Relaxed structures: amorphous Si15Ge5Te45Se35

A learned potential made each cell by melting and quenching, and DFT then relaxed it at 0 K.

A cell of the glass, with its volume free (5 Ge, 35 Se, 15 Si and 45 Te atoms), relaxed in r2SCAN+rVV10:
100
Lattice="15.0641 0 0 0 15.0641 0 0 0 15.0641" pbc="T T T"
Se 6.216 12.9 0.042
Te 0.162 9.465 0.319
Se 2.451 13.341 0.321
Se 7.849 1.353 0.576
Se 4.54 2.477 0.75
Te 8.993 5.225 0.766
Te 12.938 6.456 0.887
Te 13.757 2.63 1.115
Te 2.524 6.916 1.052
Se 11.835 0.862 1.246
Se 9.62 12.762 1.329
Se 11.422 4.505 1.558
Te 13.691 12.438 1.856
Te 0.822 1.127 1.997
Si 6.193 1.643 2.124
Te 4.511 10.397 2.399
Te 11.092 8.899 2.888
Te 7.231 10.942 2.97
Te 12.371 14.459 3.208
Se 5.376 14.888 3.25
Te 0.671 5.053 3.435
Te 13.723 7.344 3.375
Se 6.874 2.909 3.896
Se 4.412 6.496 4.071
Te 2.172 13.282 4.359
Te 10.138 10.899 4.483
Te 10.968 2.401 4.568
Te 1.488 9.201 4.624
Ge 3.446 11.019 4.652
Si 5.676 1.284 4.993
Te 12.069 4.945 5.12
Te 6.568 7.126 5.217
Ge 6.709 9.727 5.185
Te 10.193 6.781 5.744
Ge 2.813 7.169 5.705
Se 13.623 12.054 5.73
Se 3.78 2.303 5.777
Te 1.156 5.207 6.117
Si 0.54 13.084 6.255
Se 8.768 9.876 6.435
Se 5.015 10.951 6.421
Se 6.701 15.06 6.591
Te 14.406 8.345 6.718
Se 15.057 0.144 6.9
Si 10.538 1.974 6.975
Se 10.393 14.746 6.985
Se 8.616 3.213 7.438
Si 14.281 10.758 7.493
Se 3.689 7.911 7.795
Se 1.308 11.662 7.894
Si 3.783 1.623 7.955
Si 7.284 1.548 8.166
Se 12.279 2.809 8.211
Se 3.486 14.451 8.305
Te 4.359 5.567 8.453
Te 10.008 6.907 8.633
Si 1.388 0.24 8.711
Te 12.876 6.908 8.767
Se 1.902 2.457 8.99
Se 5.485 2.532 9.204
Se 12.85 10.98 9.236
Te 7.038 6.094 9.308
Ge 9.978 14.371 9.285
Te 6.711 8.763 9.731
Se 9.478 12.063 9.697
Se 8.108 0.559 10.051
Si 11.972 2.006 10.345
Ge 13.442 8.949 10.349
Te 0.781 6.055 10.47
Se 0.437 14.21 10.469
Te 0.985 8.831 10.572
Se 11.933 14.793 10.553
Se 6.145 12.502 11.121
Te 14.112 2.869 11.417
Te 4.506 8.679 11.426
Te 10.04 3.006 11.654
Si 8.372 12.439 11.657
Te 9.751 7.136 11.987
Si 0.197 0.72 12.106
Te 2.707 5.231 12.231
Te 11.622 5.176 12.402
Se 5.515 0.637 12.539
Te 12.179 9.109 12.611
Te 6.697 4.018 12.804
Se 9.087 14.191 12.934
Te 3.024 12.506 13.047
Si 5.368 13.464 13.063
Se 2.056 1.437 13.202
Se 8.665 10.772 13.206
Te 14.228 11.007 13.324
Te 5.994 8.147 13.728
Se 14.239 14.597 13.759
Si 6.156 2.024 14.23
Te 2.786 9.118 14.437
Te 1.069 5.193 14.455
Si 8.423 12.673 14.523
Te 5.244 5.674 14.66
Si 1.149 0.073 14.812
Te 9.358 7.687 14.957
Te 11.787 11.813 14.969

A cell of the glass, with its volume free (5 Ge, 35 Se, 15 Si and 45 Te atoms), relaxed in r2SCAN+rVV10:
100
Lattice="14.9495 0 0 0 14.9495 0 0 0 14.9495" pbc="T T T"
Te 9.859 14.447 0.023
Se 10.825 3.829 0.081
Se 9.135 7.305 0.363
Si 11.22 8.243 0.43
Te 1.419 0.82 0.668
Te 5.687 8.348 1.069
Te 7.043 4.405 1.341
Si 9.442 5.229 1.263
Te 14.06 5.925 1.257
Te 5.449 11.137 1.275
Se 12.826 12.494 1.603
Te 3.925 1.38 1.733
Te 3.107 7.501 1.653
Si 11.221 10.864 1.735
Te 1.198 11.61 1.685
Si 12.151 4.318 1.882
Te 9.225 1.012 2.232
Te 3.502 4.626 2.336
Se 11.889 8.834 2.569
Se 9.283 11.595 2.64
Se 13.108 2.438 2.718
Te 0.533 3.58 2.779
Se 10.568 5.283 3.254
Te 3.436 10.949 3.369
Te 7.241 14.372 3.378
Si 13.49 12.637 3.804
Te 0.594 14.088 3.83
Te 6.595 6.31 3.924
Te 14.202 10.269 4.472
Te 0.754 7.065 4.709
Te 3.537 1.188 4.849
Ge 10.042 12.271 4.79
Te 4.415 13.137 4.8
Te 2.588 4.001 4.911
Se 7.628 2.556 5.127
Te 8.421 8.316 5.141
Te 6.463 10.23 5.149
Se 11.936 13.698 5.063
Se 8.369 13.785 5.595
Si 7.118 4.71 5.76
Te 14.607 0.742 5.889
Se 11.276 2.387 5.919
Te 2.469 8.627 6.268
Te 10.518 10.198 6.338
Se 12.264 6.251 6.442
Te 1.128 11.128 6.357
Si 9.208 2.935 6.728
Si 14.536 6.17 6.772
Se 9 5.219 6.995
Se 14.797 3.911 7.152
Ge 12.425 3.997 7.237
Te 5.253 4.405 7.445
Te 3.373 1.191 7.718
Te 5.203 10.278 7.663
Te 5.046 13.08 7.994
Te 0.982 14.737 8.042
Te 8.857 11.538 8.302
Se 8.582 1.721 8.545
Te 5.725 6.808 8.658
Te 0.628 7.4 8.699
Se 11.825 14.846 8.794
Te 12.961 11.313 9.006
Te 10.231 7.644 9.302
Si 10.666 1.744 9.499
Se 11.737 3.761 9.486
Te 6.979 13.388 10.05
Se 2.52 4.278 10.119
Ge 7.931 6.683 10.121
Si 10.65 11.205 10.07
Se 14.023 6.147 10.401
Se 1.58 11.749 10.366
Se 5.756 2.593 10.825
Si 11.678 14.44 11.037
Se 8.76 4.695 11.143
Si 14.338 11.786 11.096
Se 2.628 8.194 11.238
Se 10.341 9.268 11.273
Si 3.641 2.875 11.535
Ge 0.788 5.033 11.607
Se 2.57 0.844 11.731
Te 5.177 11.969 11.71
Se 10.265 12.743 11.699
Se 10.572 1.366 11.761
Si 1.643 10.115 11.986
Te 7.005 8.03 12.15
Te 13.902 14.055 12.163
Ge 6.816 4.148 12.34
Se 14.401 10.052 12.611
Se 5.425 6.089 12.656
Se 14.76 3.248 12.936
Te 1.844 6.811 13.243
Si 1.741 2.124 13.443
Se 3.135 10.519 13.65
Te 7.172 11.513 13.577
Se 3.508 3.539 13.736
Te 7.319 14.314 13.947
Se 7.428 2.823 14.209
Se 12.752 7.085 14.221
Se 10.766 10.34 14.517
Te 2.337 12.917 14.48

A cell of the glass, with its volume free (5 Ge, 35 Se, 15 Si and 45 Te atoms), relaxed in r2SCAN+rVV10:
100
Lattice="15.002 0 0 0 15.002 0 0 0 15.002" pbc="T T T"
Si 14.475 7.737 0.083
Se 11.835 10.227 0.111
Te 10.217 14.283 0.063
Te 3.08 0.467 0.159
Te 13.996 1.012 0.576
Se 9.965 6.934 0.836
Se 8.047 10.089 0.945
Te 10.124 1.859 1.217
Te 6.297 13.581 1.327
Te 2.464 2.828 1.42
Te 5.479 5.792 1.779
Se 13.646 7.379 2.158
Si 9.127 8.57 2.231
Ge 12.519 9.466 2.272
Ge 8.053 12.002 2.417
Te 10.464 13.046 2.471
Te 6.456 3.123 2.887
Se 5.006 9.606 2.89
Te 2.313 12.405 3.037
Se 13.914 11.058 3.375
Te 4.568 14.049 3.501
Se 10.685 9.328 3.724
Te 9.363 4.222 3.808
Te 3.212 5.33 3.803
Se 7.797 7.538 3.805
Te 0.859 0.845 3.853
Se 1.824 8.663 3.886
Te 13.767 3.532 4.226
Si 3.302 10.412 4.175
Te 7.403 0.694 4.279
Te 11.742 5.491 4.409
Si 6.626 9.417 4.467
Se 4.564 3.283 4.661
Se 7.777 11.379 4.705
Si 14.946 9.568 4.805
Te 13.714 14.622 4.933
Te 1.063 4.597 5.69
Se 13.666 7.912 5.736
Te 2.909 0.797 5.855
Te 12.505 1.831 6.174
Ge 8.589 4.035 6.317
Te 4.104 11.041 6.497
Se 6.777 5.595 6.658
Te 5.727 8.82 6.724
Se 0.445 10.682 6.75
Te 7.505 1.699 6.869
Te 12.118 11.667 7.467
Te 1.713 13.96 7.49
Se 10.52 4.748 7.588
Si 14.786 8.631 7.615
Te 3.062 4.015 8.04
Te 9.857 10.246 7.963
Se 1.774 7.679 8.087
Se 13.982 4.733 8.577
Te 8.736 13.967 8.561
Te 11.392 14.807 8.583
Ge 1.16 5.547 9.023
Ge 6.767 5.561 9.039
Se 5.427 13.217 9.276
Se 13.375 8.548 9.43
Se 8.113 7.513 9.514
Si 13.307 10.828 9.605
Si 9.925 3.998 9.651
Te 1.994 0.257 9.906
Se 7.724 3.512 9.882
Se 8.963 11.746 9.857
Te 0.584 11.839 9.978
Te 4.75 0.509 10.196
Te 4.446 5.311 10.196
Te 11.237 2.033 10.452
Te 13.996 3.744 11.061
Se 5.857 9.957 11.224
Se 10.693 5.47 11.283
Si 5.604 12.245 11.341
Se 13.732 0.018 11.594
Te 1.234 5.434 11.587
Si 8.941 6.918 11.556
Se 12.32 11.477 11.584
Se 2.272 8.737 11.755
Si 14.187 12.784 11.841
Te 7.972 0.558 11.996
Se 9.874 8.853 12.442
Si 3.967 10.087 12.499
Se 3.61 12.362 12.47
Te 7.586 12.965 12.747
Te 6.934 6.243 12.933
Se 1.95 1.252 12.965
Si 0.033 0.126 13.477
Se 12.946 7.011 13.515
Te 6.107 2.016 13.587
Se 0.237 12.885 13.883
Si 2.081 8.534 14.031
Te 11.042 3.437 14.166
Te 7.921 3.985 14.286
Si 11.122 8.202 14.28
Te 13.871 3.562 14.598
Se 4.143 9.269 14.637
Se 0.318 9.809 14.737
Te 4.115 4.389 14.814
Se 1.399 6.517 14.919

A cell of the glass, with its volume free (5 Ge, 35 Se, 15 Si and 45 Te atoms), relaxed in r2SCAN+rVV10:
100
Lattice="15.0787 0 0 0 15.0787 0 0 0 15.0787" pbc="T T T"
Te 0.603 9.828 0.005
Si 12.864 14.463 0.093
Se 2.068 13.27 0.412
Se 13.146 12.381 0.708
Se 9.877 2.897 0.771
Te 10.587 10.614 0.777
Ge 7.025 0.202 0.88
Ge 0.752 5.459 1.131
Te 8.469 8.814 1.159
Se 3.286 1.483 1.298
Se 0.296 3.147 1.417
Se 9.133 14.283 1.504
Si 1.832 11.347 1.609
Se 2.793 6.502 1.728
Se 5.652 13.52 1.749
Si 3.515 14.346 1.815
Se 6.445 2.302 1.904
Te 12.52 4.433 2.036
Se 12.515 0.602 2.074
Si 10.32 1.045 2.088
Se 3.915 10.615 2.194
Se 14.137 6.463 2.436
Si 8.454 3.099 2.563
Te 10.479 6.415 2.783
Te 12.128 9.598 2.893
Te 7.846 5.385 3.406
Si 2.814 1.529 3.562
Te 0.476 11.712 3.73
Te 0.692 2.865 3.993
Se 2.696 14.359 3.977
Se 9.641 1.889 4.109
Te 0.754 9.026 4.186
Se 4.806 7.932 4.336
Ge 3.243 9.781 4.339
Te 4.474 4.628 4.396
Te 11.641 11.907 4.374
Te 7.228 11.437 4.559
Se 4.456 2.136 5.008
Te 13.764 0.454 5.303
Te 13.21 7.556 5.526
Te 10.738 6.237 5.594
Te 8.298 9.085 5.571
Te 3.456 11.576 6.22
Si 5.98 8.346 6.257
Te 8.201 13.248 6.363
Se 11.622 14.765 6.478
Te 12.987 3.767 6.605
Si 4.149 5.418 6.798
Se 11.546 10.903 6.757
Te 15.039 1.968 7.244
Se 2.186 6.574 7.183
Se 6.112 6.418 7.484
Te 4.488 9.617 7.835
Ge 12.311 12.892 7.776
Te 5.455 0.398 8.151
Se 3.813 3.69 8.256
Te 13.453 7.923 8.265
Se 14.626 13.057 8.368
Se 7.925 3.664 8.698
Ge 13.35 5.314 8.673
Te 6.751 13.003 8.683
Si 2.381 5.286 9.075
Te 3.015 14.807 9.166
Te 8.419 1.241 9.359
Te 7.692 9.837 9.355
Te 0.736 9.696 9.678
Se 10.972 1.596 9.814
Se 11.429 13.03 9.976
Te 0.272 4.336 10.1
Te 11.243 5.647 10.173
Si 13.639 13.531 10.39
Se 14.092 0.695 10.659
Si 7.434 4.203 10.849
Se 3.223 6.582 10.817
Se 7.038 6.444 11.042
Te 9.824 9.525 11.108
Te 5.491 10.12 11.115
Si 10.928 3.377 11.221
Te 1.806 11.767 11.2
Te 14.562 7.987 11.434
Se 5.426 3.344 11.551
Si 5.051 5.584 11.775
Te 2.946 0.297 11.878
Se 8.982 3.534 12.424
Te 14.472 12.247 12.419
Si 13.152 1.049 12.718
Te 9.019 11.679 12.678
Se 12.642 3.282 12.774
Te 4.974 13.743 12.796
Te 12.574 9.332 13.062
Te 7.119 0.253 13.318
Se 11.403 14.814 13.397
Te 6.822 10.277 13.54
Te 2.925 9.185 13.739
Se 0.988 5.715 13.848
Se 4.954 5.951 14.04
Se 14.677 0.562 14.322
Te 9.171 6.809 14.356
Si 2.896 6.814 14.535
Te 11.881 6.966 14.451

A cell of the glass, with its volume free (5 Ge, 35 Se, 15 Si and 45 Te atoms), relaxed in r2SCAN+rVV10:
100
Lattice="14.9602 0 0 0 14.9602 0 0 0 14.9602" pbc="T T T"
Si 2.237 5.504 0.244
Te 12.463 10.541 0.497
Se 7.118 11.913 0.526
Si 8.066 9.84 0.632
Se 7.772 3.348 0.68
Te 11.016 12.773 0.974
Te 12.672 3.431 1.197
Se 6.61 8.236 1.371
Se 7.231 0.1 1.829
Te 3.324 10.785 2.022
Si 4.2 4.345 2.103
Te 10.881 1.622 2.203
Se 4.38 2.089 2.202
Si 6.651 2.243 2.362
Te 9.679 5.924 2.357
Se 9.519 9.886 2.405
Te 1.279 13.61 2.447
Se 2.027 4.971 2.497
Te 0.716 1.407 2.723
Te 2.731 8.143 2.716
Si 8.316 7.981 2.884
Te 11.996 7.304 3.032
Te 12.146 14.268 3.053
Te 13.443 4.932 3.495
Te 5.839 5.371 3.734
Te 14.82 9.463 3.987
Te 6.499 11.967 4.259
Se 7.214 3.176 4.384
Si 4.036 11.355 4.369
Te 8.729 0.345 4.917
Se 12.969 10.941 5.034
Se 7.546 8.051 5.053
Te 12.025 2.722 5.184
Te 0.697 2.369 5.272
Se 3.017 13.221 5.263
Se 3.259 2.919 5.706
Te 0.506 7.306 5.722
Te 3.801 9.262 5.712
Te 14.148 13.138 5.895
Te 8.705 10.124 6.073
Te 6.3 0.515 6.162
Te 11.093 8.568 6.547
Te 9.671 6.11 6.803
Te 10.635 0.711 6.94
Te 6.568 12.768 6.893
Te 1.439 12.237 7.06
Se 13.112 3.838 7.244
Te 10.873 12.583 7.64
Se 5.547 6.345 7.845
Si 2.848 3.049 7.932
Te 13.771 7.194 7.899
Te 4.344 10.501 8.158
Se 1.501 1.297 8.547
Se 1.748 4.989 8.508
Te 11.032 4.545 8.554
Ge 3.506 6.49 9.122
Te 14.104 9.702 9.119
Te 11.261 10.062 9.096
Se 4.653 2.675 9.29
Te 2.454 8.869 9.423
Te 8.527 0.404 9.733
Te 12.629 0.662 9.84
Si 3.277 0.963 9.941
Ge 10.712 13.934 9.902
Se 4.605 14.06 9.932
Si 6.404 6.364 9.963
Se 7.858 4.589 10.13
Te 14.583 13.46 10.117
Se 7.506 8.389 10.297
Se 13.585 4.616 11.233
Te 1.698 11.571 11.244
Se 4.547 6.093 11.252
Se 10.552 7.016 11.342
Se 7.17 12.292 11.66
Ge 3.256 13.515 11.844
Si 8.943 5.493 11.921
Te 10.963 12.254 11.897
Se 2.369 0.776 12.032
Ge 7.704 14.634 12.059
Se 1.095 7.332 12.208
Si 11.847 5.483 12.437
Ge 13.436 13.037 12.436
Si 7.332 8.424 12.594
Se 10.248 3.889 12.89
Si 14.722 5.691 12.907
Te 5.921 1.274 13.017
Se 5.332 9.443 13.148
Se 7.35 6.263 13.38
Si 6.02 11.617 13.497
Se 9.142 9.42 13.601
Te 14.606 11.065 13.653
Se 9.371 0.089 13.767
Te 13.472 0.243 13.938
Se 0.961 4.059 13.99
Se 4.208 12.904 13.967
Se 12.948 6.47 14.17
Si 7.666 1.204 14.795
Te 1.652 7.928 14.81
Se 4.464 5.07 14.92
Te 1.042 14.718 14.871

A cell of the glass, with its volume free (5 Ge, 35 Se, 15 Si and 45 Te atoms), relaxed in r2SCAN+rVV10:
100
Lattice="15.0553 0 0 0 15.0553 0 0 0 15.0553" pbc="T T T"
Te 7.651 11.296 0.152
Se 0.944 13.918 0.23
Te 12.194 12.611 0.314
Te 7.013 6.529 0.541
Se 11.743 5.218 0.695
Te 3.239 7.101 0.765
Se 4.598 13.155 0.802
Ge 12.996 10.211 0.942
Se 0.505 4.304 1.004
Te 9.123 0.067 1.105
Ge 13.313 3.507 1.236
Te 6.058 0.727 1.583
Te 9.848 8.165 1.615
Si 2.73 14.225 1.636
Te 9.66 4.087 1.718
Te 3.929 9.587 1.688
Se 0.231 10.434 1.71
Te 6.784 9.117 2.044
Si 0.252 12.687 2.032
Te 3.337 1.546 2.06
Te 8.692 12.706 2.386
Te 13.045 13.471 2.777
Te 6.851 3.082 2.999
Te 11.908 9.302 3.116
Se 1.937 13.123 3.513
Te 13.086 2.742 3.721
Te 10.153 0.451 3.941
Te 9.053 6.472 3.88
Se 14.966 6.797 3.982
Te 0.704 2.617 4.249
Se 3.629 5.255 4.327
Si 8.218 1.93 4.78
Ge 1.347 5.09 4.894
Te 4.429 7.664 5.047
Se 8.448 10.108 5.231
Te 4.774 11.141 5.803
Te 10.058 8.08 5.92
Se 9.025 3.597 6.136
Te 12.051 5.678 6.116
Si 14.318 6.836 6.164
Se 11.532 0.636 6.322
Se 6.794 0.935 6.273
Te 2.474 9.914 6.531
Se 12.309 11.906 6.601
Se 14.064 8.965 6.923
Se 8.786 13.362 6.899
Te 3.528 14.575 6.896
Te 6.188 7.09 7.059
Se 0.867 5.625 7.224
Si 8.497 11.139 7.224
Si 11.016 13.718 7.223
Te 3.205 2.153 7.476
Si 7.848 2.389 7.692
Se 14.739 0.328 8.02
Te 6.168 11.173 8.258
Te 1.114 11.635 8.415
Si 1.58 14.149 8.436
Si 11.684 5.399 8.591
Se 9.838 10.074 8.788
Si 11.711 11.424 8.759
Se 6.469 3.727 8.895
Se 12.468 3.305 9.02
Se 9.165 1.278 9.225
Se 9.483 5.125 9.182
Ge 13.873 8.544 9.293
Ge 4.869 2.036 9.477
Te 4.809 7.247 9.486
Se 11.31 13.533 9.522
Si 10.35 3.096 9.891
Te 5.779 14.686 9.944
Se 12.046 7.169 9.959
Si 0.187 1.094 10.119
Se 0.873 3.298 10.053
Te 1.011 7.61 10.315
Se 13.183 10.597 10.295
Te 3.304 11.168 10.462
Se 1.906 14.729 10.635
Te 6.962 8.038 10.966
Te 7.746 11.719 11.178
Se 13.395 0.879 11.481
Se 4.385 3.085 11.605
Si 2.142 3.235 11.934
Se 10.535 3.015 12.161
Te 1.709 9.518 12.172
Te 6.382 0.577 12.543
Te 5.516 10.53 12.463
Te 8.929 4.983 12.6
Se 13.667 4.491 12.738
Se 2.271 5.289 12.912
Te 8.413 13.766 12.983
Si 14.151 2.256 13.157
Se 1.336 1.746 13.443
Te 3.691 12.508 13.357
Te 5.165 7.186 13.694
Si 0.267 5.348 14.036
Se 12.824 8.808 14.081
Te 9.749 9.914 14.08
Te 7.709 3.623 14.595
Te 0.226 7.858 14.584
Se 13.019 1.511 14.971
